Relaxed structures from a DFT study of MeNH2 adsorbed on amorphous SiO2 with 4.1 OH per nm²

They can include metastable forms and reference structures, such as a clean host or a free molecule. Learned potentials proposed many of the starting structures, and made any amorphous part.

A slab (CH17NO60Si29), relaxed in r2SCAN+rVV10 with the first 34 atoms held:
108
Lattice="12.0481 0 0 -0.1842 12.0409 0 0 0 28" pbc="T T F"
H 6.495 8.504 5
H 1.397 2.37 5.221
H 5.891 4.253 5.189
H 11.44 11.547 5.236
O 0.269 11.591 5.618
O 0.771 2.226 5.933
O 8.161 3.645 6.092
H 10.633 4.226 6.212
Si 6.606 3.958 6.436
Si 6.571 8.685 6.449
Si 0.771 0.764 6.654
O 7.192 10.182 6.744
H 2.94 4.14 6.884
Si 9.444 3.98 7.027
O 5.941 2.668 7.147
O 7.549 7.546 7.092
O 5.076 8.57 7.086
O 2.237 0.405 7.21
O 6.488 5.182 7.481
O 9.145 0.083 7.704
O 11.695 0.874 7.784
O 9.067 5.368 7.81
O 3.884 10.753 7.875
O 9.703 2.679 7.951
Si 7.654 6.183 7.968
Si 7.948 10.878 8
Si 3.326 0.06 8.346
Si 10.2 1.178 8.301
Si 4.285 9.267 8.312
O 8.806 9.659 8.647
O 2.967 8.441 8.835
O 6.863 11.426 9.101
O 5.329 9.28 9.562
O 2.308 11.819 9.685
Si 3.026 4.298 8.327
O 3.028 5.893 8.454
O 4.471 1.164 8.661
Si 5.37 2.512 8.669
O 4.389 3.744 8.991
O 1.813 3.596 9.15
O 7.316 6.419 9.534
Si 2.858 7.018 9.57
O 6.537 2.619 9.805
O 10.355 1.095 9.903
Si 9.193 9.464 10.214
O 1.415 6.77 10.268
O 11.73 3.276 10.546
O 10.681 9.988 10.489
O 4.138 7.029 10.577
Si 1.297 3.312 10.656
O 8.998 7.952 10.709
Si 7.108 11.489 10.705
O 9.048 3.175 10.794
Si 10.457 2.359 10.919
Si 4.965 8.401 10.913
O 7.977 0.857 11.028
Si 7.611 2.428 11.011
Si 7.655 7.073 10.967
Si 2.005 0.277 11.14
O 8.176 10.354 11.105
O 1.94 1.916 11.226
O 0.325 11.785 11.361
O 6.41 7.996 11.492
O 1.682 4.563 11.652
Si 1.166 6.123 11.739
O 5.866 11.335 11.729
O 3.97 9.26 11.848
Si 11.432 10.561 11.797
O 7.936 6.032 12.16
O 11.704 6.163 12.322
O 0.251 9.314 12.339
O 2.751 11.619 12.272
O 10.755 1.821 12.411
O 7.115 2.744 12.516
O 1.967 7.162 12.713
O 10.366 11.204 12.866
Si 3.363 10.271 12.958
Si 1.166 8.441 13.364
H 7.977 10.332 13.412
Si 5.949 11.276 13.383
Si 10.298 0.677 13.453
H 1.002 3.262 13.591
Si 8.262 6.426 13.722
O 9.696 7.209 13.719
O 8.749 0.937 13.79
Si 11.181 6.582 13.841
Si 7.385 1.852 13.876
O 2.279 9.487 13.882
O 7.122 10.247 13.851
O 4.562 10.687 13.938
O 6.233 0.723 13.97
H 7 8.254 14.16
O 7.103 7.318 14.384
O 0.134 7.762 14.408
N 0.843 3.463 14.572
O 8.445 5.067 14.596
H 11.864 4.51 14.694
H 2.464 4.789 14.715
O 11.247 0.891 14.76
H 9.388 4.935 14.845
O 11.127 5.292 14.787
H 0.487 2.601 14.976
H 2.887 3.123 15.139
H 7.634 3.692 15.062
O 7.326 2.767 15.176
C 2.105 3.882 15.203
H 11.144 0.279 15.491
H 1.92 4.114 16.25

A slab (CH17NO60Si29), relaxed in r2SCAN+rVV10 with the first 34 atoms held:
108
Lattice="12.0481 0 0 -0.1842 12.0409 0 0 0 28" pbc="T T F"
H 6.495 8.504 5
H 1.397 2.37 5.221
H 5.891 4.253 5.189
H 11.44 11.547 5.236
O 0.269 11.591 5.618
O 0.771 2.226 5.933
O 8.161 3.645 6.092
H 10.633 4.226 6.212
Si 6.606 3.958 6.436
Si 6.571 8.685 6.449
Si 0.771 0.764 6.654
O 7.192 10.182 6.744
H 2.94 4.14 6.884
Si 9.444 3.98 7.027
O 5.941 2.668 7.147
O 7.549 7.546 7.092
O 5.076 8.57 7.086
O 2.237 0.405 7.21
O 6.488 5.182 7.481
O 9.145 0.083 7.704
O 11.695 0.874 7.784
O 9.067 5.368 7.81
O 3.884 10.753 7.875
O 9.703 2.679 7.951
Si 7.654 6.183 7.968
Si 7.948 10.878 8
Si 3.326 0.06 8.346
Si 10.2 1.178 8.301
Si 4.285 9.267 8.312
O 8.806 9.659 8.647
O 2.967 8.441 8.835
O 6.863 11.426 9.101
O 5.329 9.28 9.562
O 2.308 11.819 9.685
Si 3.026 4.299 8.328
O 3.033 5.894 8.451
O 4.471 1.164 8.661
Si 5.37 2.512 8.669
O 4.389 3.744 8.991
O 1.813 3.603 9.155
O 7.316 6.419 9.534
Si 2.86 7.017 9.568
O 6.535 2.617 9.807
O 10.355 1.096 9.902
Si 9.193 9.465 10.214
O 1.417 6.765 10.265
O 11.729 3.278 10.543
O 10.681 9.989 10.489
O 4.139 7.029 10.577
Si 1.296 3.313 10.66
O 8.998 7.953 10.709
Si 7.108 11.49 10.705
O 9.045 3.177 10.789
Si 10.455 2.362 10.916
Si 4.965 8.401 10.913
O 7.977 0.857 11.029
Si 7.611 2.428 11.011
Si 7.655 7.073 10.967
Si 2.005 0.279 11.139
O 8.176 10.354 11.105
O 1.942 1.917 11.225
O 0.325 11.788 11.36
O 6.41 7.996 11.493
O 1.681 4.563 11.659
Si 1.166 6.125 11.738
O 5.866 11.335 11.729
O 3.971 9.261 11.848
Si 11.432 10.563 11.796
O 7.937 6.031 12.159
O 11.703 6.169 12.317
O 0.252 9.317 12.338
O 2.75 11.62 12.271
O 10.749 1.823 12.407
O 7.12 2.743 12.518
O 1.967 7.165 12.71
O 10.367 11.205 12.867
Si 3.363 10.272 12.958
Si 10.299 0.679 13.449
Si 1.166 8.443 13.363
H 7.976 10.33 13.413
Si 5.949 11.276 13.383
H 1.31 3.483 13.717
Si 8.263 6.423 13.722
O 9.696 7.209 13.72
O 8.752 0.935 13.797
Si 11.181 6.583 13.838
Si 7.387 1.851 13.878
O 2.279 9.488 13.882
O 7.121 10.246 13.851
O 4.561 10.688 13.938
O 6.235 0.723 13.97
H 6.999 8.248 14.161
O 7.104 7.313 14.386
O 0.134 7.763 14.407
N 0.881 3.49 14.637
O 8.449 5.064 14.594
O 11.26 0.905 14.746
H 11.889 4.522 14.704
H 0.438 2.582 14.762
H 9.393 4.931 14.839
O 11.132 5.29 14.78
H 7.636 3.691 15.064
O 7.327 2.766 15.178
H 11.163 0.312 15.493
H 2.367 4.697 15.498
H 2.689 2.963 15.669
C 1.907 3.724 15.667
H 1.428 3.744 16.645

A slab (CH17NO60Si29), relaxed in r2SCAN+rVV10 with the first 34 atoms held:
108
Lattice="12.0481 0 0 -0.1842 12.0409 0 0 0 28" pbc="T T F"
H 6.495 8.504 5
H 1.397 2.37 5.221
H 5.891 4.253 5.189
H 11.44 11.547 5.236
O 0.269 11.591 5.618
O 0.771 2.226 5.933
O 8.161 3.645 6.092
H 10.633 4.226 6.212
Si 6.606 3.958 6.436
Si 6.571 8.685 6.449
Si 0.771 0.764 6.654
O 7.192 10.182 6.744
H 2.94 4.14 6.884
Si 9.444 3.98 7.027
O 5.941 2.668 7.147
O 7.549 7.546 7.092
O 5.076 8.57 7.086
O 2.237 0.405 7.21
O 6.488 5.182 7.481
O 9.145 0.083 7.704
O 11.695 0.874 7.784
O 9.067 5.368 7.81
O 3.884 10.753 7.875
O 9.703 2.679 7.951
Si 7.654 6.183 7.968
Si 7.948 10.878 8
Si 3.326 0.06 8.346
Si 10.2 1.178 8.301
Si 4.285 9.267 8.312
O 8.806 9.659 8.647
O 2.967 8.441 8.835
O 6.863 11.426 9.101
O 5.329 9.28 9.562
O 2.308 11.819 9.685
Si 3.016 4.296 8.331
O 3.027 5.892 8.452
O 4.473 1.162 8.661
Si 5.368 2.513 8.668
O 4.381 3.74 8.991
O 1.804 3.608 9.165
O 7.316 6.422 9.533
Si 2.859 7.018 9.566
O 6.535 2.626 9.801
O 10.347 1.091 9.902
Si 9.196 9.469 10.214
O 1.412 6.78 10.261
O 10.684 9.99 10.486
O 11.727 3.262 10.567
O 4.138 7.027 10.576
Si 1.293 3.312 10.676
O 8.998 7.956 10.714
Si 7.106 11.487 10.706
O 9.045 3.17 10.799
Si 10.451 2.345 10.932
Si 4.963 8.4 10.911
O 7.959 0.86 11.035
Si 7.605 2.432 11.01
Si 7.655 7.077 10.966
Si 2.009 0.282 11.14
O 8.181 10.36 11.105
O 1.956 1.919 11.223
O 0.329 11.793 11.357
O 6.407 7.994 11.496
O 1.672 4.576 11.662
Si 1.153 6.132 11.727
O 5.864 11.317 11.729
O 3.964 9.256 11.845
Si 11.437 10.568 11.792
O 7.936 6.028 12.155
O 11.687 6.196 12.298
O 0.263 9.318 12.322
O 2.755 11.62 12.272
O 10.729 1.794 12.418
O 7.098 2.755 12.512
O 1.96 7.154 12.717
O 10.378 11.201 12.867
Si 3.363 10.27 12.956
Si 1.167 8.449 13.355
Si 5.946 11.27 13.382
Si 10.275 0.655 13.476
H 7.993 10.359 13.482
Si 8.258 6.405 13.719
O 9.689 7.19 13.734
O 8.722 0.941 13.788
Si 11.184 6.6 13.823
Si 7.359 1.851 13.864
H 1.193 2.592 13.888
O 2.284 9.483 13.882
O 7.116 10.249 13.868
O 4.562 10.673 13.939
O 6.206 0.726 13.954
H 6.989 8.218 14.177
H 2.137 4.814 14.278
O 7.097 7.282 14.396
O 0.132 7.773 14.4
O 8.453 5.037 14.58
H 2.757 2.546 14.726
O 11.155 0.743 14.832
C 1.719 2.88 14.797
H 9.385 4.893 14.838
O 11.182 5.298 14.773
H 0.066 4.867 14.905
N 1.589 4.335 14.987
H 7.609 3.683 15.058
O 7.302 2.759 15.174
H 10.817 1.301 15.535
H 1.242 2.364 15.629
H 1.998 4.608 15.875

A slab (CH17NO60Si29), relaxed in r2SCAN+rVV10 with the first 34 atoms held:
108
Lattice="12.0481 0 0 -0.1842 12.0409 0 0 0 28" pbc="T T F"
H 6.495 8.504 5
H 1.397 2.37 5.221
H 5.891 4.253 5.189
H 11.44 11.547 5.236
O 0.269 11.591 5.618
O 0.771 2.226 5.933
O 8.161 3.645 6.092
H 10.633 4.226 6.212
Si 6.606 3.958 6.436
Si 6.571 8.685 6.449
Si 0.771 0.764 6.654
O 7.192 10.182 6.744
H 2.94 4.14 6.884
Si 9.444 3.98 7.027
O 5.941 2.668 7.147
O 7.549 7.546 7.092
O 5.076 8.57 7.086
O 2.237 0.405 7.21
O 6.488 5.182 7.481
O 9.145 0.083 7.704
O 11.695 0.874 7.784
O 9.067 5.368 7.81
O 3.884 10.753 7.875
O 9.703 2.679 7.951
Si 7.654 6.183 7.968
Si 7.948 10.878 8
Si 3.326 0.06 8.346
Si 10.2 1.178 8.301
Si 4.285 9.267 8.312
O 8.806 9.659 8.647
O 2.967 8.441 8.835
O 6.863 11.426 9.101
O 5.329 9.28 9.562
O 2.308 11.819 9.685
Si 3.018 4.293 8.329
O 3.009 5.888 8.463
O 4.471 1.165 8.661
Si 5.368 2.514 8.669
O 4.388 3.747 8.989
O 1.811 3.577 9.146
O 7.317 6.417 9.534
Si 2.85 7.02 9.573
O 6.534 2.619 9.807
O 10.356 1.097 9.903
Si 9.193 9.465 10.214
O 1.407 6.789 10.278
O 11.731 3.28 10.546
O 10.682 9.984 10.494
O 4.135 7.029 10.576
Si 1.299 3.309 10.66
O 8.997 7.953 10.709
Si 7.109 11.491 10.704
O 9.046 3.179 10.785
Si 10.457 2.365 10.915
Si 4.963 8.399 10.911
O 7.977 0.859 11.03
Si 7.612 2.431 11.009
Si 7.654 7.073 10.967
Si 2.006 0.277 11.141
O 8.178 10.357 11.105
O 1.94 1.912 11.225
O 0.33 11.775 11.368
O 6.408 7.995 11.492
O 1.701 4.57 11.63
Si 1.175 6.12 11.744
O 5.866 11.337 11.729
Si 11.433 10.554 11.802
O 3.973 9.259 11.85
O 7.937 6.036 12.163
O 11.721 6.141 12.347
O 2.755 11.619 12.272
O 10.745 1.824 12.406
O 0.242 9.305 12.355
O 7.124 2.747 12.517
O 1.977 7.162 12.716
O 10.369 11.201 12.873
Si 3.367 10.272 12.958
Si 10.303 0.68 13.448
Si 1.173 8.435 13.37
H 7.983 10.344 13.411
Si 5.952 11.28 13.381
Si 8.269 6.44 13.722
O 9.714 7.201 13.716
O 8.759 0.942 13.802
H 1.97 3.37 13.847
O 7.128 10.254 13.849
Si 7.392 1.855 13.876
Si 11.196 6.57 13.86
O 2.281 9.49 13.884
O 4.565 10.689 13.939
O 6.239 0.726 13.969
H 7.019 8.283 14.144
O 7.123 7.35 14.38
O 0.154 7.747 14.425
O 8.43 5.085 14.608
O 11.266 0.89 14.751
O 11.1 5.305 14.833
C 2.05 3.538 14.919
H 9.369 4.953 14.868
H 7.625 3.702 15.055
H 2.483 4.526 15.075
H 11.84 4.567 15.078
O 7.33 2.773 15.175
H 0.255 2.601 15.303
H 2.728 2.791 15.339
H 11.296 0.174 15.388
N 0.703 3.491 15.514
H 0.765 3.556 16.524
